Relaxed structures: In0.4375Al0.5Ga0.0625As/In0.125Ga0.875As0.125Sb0.875 on InP(001)

Each layer is strained to the substrate's lattice, and an alloy is one quasirandom cell.

A superlattice of the two layers (Al14As27Ga22In12Sb21), relaxed in r2SCAN:
96
Lattice="8.3226 0 0 0 8.3226 0 0 0 36.3215" pbc="T T T"
In 8.295 0.006 0.73
Al 0.005 4.159 0.665
Al 4.157 4.168 0.734
Al 4.185 8.312 0.802
As 2.063 4.244 2.046
As 6.258 4.152 2.085
As 2.158 8.237 2.2
As 6.163 0.013 2.286
Al 6.235 6.186 3.544
In 2.089 2.13 3.617
Al 6.234 2.143 3.573
Al 2.085 6.189 3.558
As 4.166 6.121 4.915
As 8.315 6.148 4.908
As 8.202 2.18 5.042
As 4.285 2.19 5.056
Al 4.188 4.199 6.45
Ga 8.28 4.205 6.449
In 4.201 8.277 6.449
In 8.279 8.286 6.459
As 2.085 4.172 7.762
As 6.22 4.282 7.878
As 2.08 0.006 7.965
As 6.239 8.219 8.085
In 6.222 2.145 9.445
In 2.097 2.152 9.449
Al 6.228 6.192 9.446
In 2.097 6.187 9.451
As 8.209 6.113 10.887
As 8.318 2.2 11.005
As 4.276 6.221 10.956
As 4.164 2.091 11.076
Al 4.197 4.193 12.379
Al 8.275 4.196 12.418
Al 4.195 8.283 12.368
In 8.282 8.283 12.373
As 2.097 4.287 13.68
As 6.209 4.167 13.842
As 2.182 8.204 13.773
As 6.132 8.317 13.901
In 2.122 2.115 15.164
Al 6.194 2.09 15.236
Al 2.115 6.212 15.206
Al 6.201 6.232 15.247
As 0.013 6.169 16.523
As 8.241 2.151 16.586
As 4.233 2.069 16.733
As 4.142 6.241 16.668
Ga 8.306 4.172 17.98
Ga 4.175 4.166 18.053
In 0.065 8.307 18.069
Ga 4.108 8.306 18.113
As 2.163 0.013 19.637
Sb 2.059 4.142 19.572
Sb 6.263 4.174 19.626
Sb 6.175 8.307 19.716
Ga 2.084 1.998 21.118
Ga 2.094 6.319 21.052
Ga 6.252 2.101 21.227
Ga 6.239 6.217 21.247
Sb 4.103 6.243 22.724
Sb 0.065 6.256 22.715
Sb 0.033 2.059 22.791
Sb 4.138 2.078 22.752
Ga 0.053 4.2 24.337
Ga 4.114 4.174 24.299
Ga 4.132 8.308 24.318
Ga 0.031 8.275 24.364
Sb 6.214 4.268 25.842
Sb 6.222 8.212 25.866
Sb 2.116 4.184 25.959
Sb 2.102 8.302 25.97
Ga 2.105 2.09 27.503
In 6.23 2.079 27.507
Ga 2.184 6.235 27.594
Ga 6.122 6.242 27.59
Sb 0.104 2.146 29.143
Sb 8.321 6.189 29.051
As 4.141 6.268 29.119
Sb 4.067 2.05 29.201
Ga 4.14 4.274 30.583
Ga 0.022 4.196 30.722
Ga 4.068 8.211 30.716
In 0.114 8.298 30.825
Sb 6.194 4.175 32.21
Sb 2.134 4.206 32.256
Sb 6.133 8.308 32.33
As 2.215 8.278 32.365
Ga 2.163 2.011 33.751
Ga 6.171 2.112 33.839
Ga 6.201 6.209 33.846
Ga 2.143 6.31 33.834
Sb 0.026 2.14 35.288
Sb 0.005 6.185 35.329
Sb 4.141 2.064 35.484
Sb 4.178 6.255 35.48
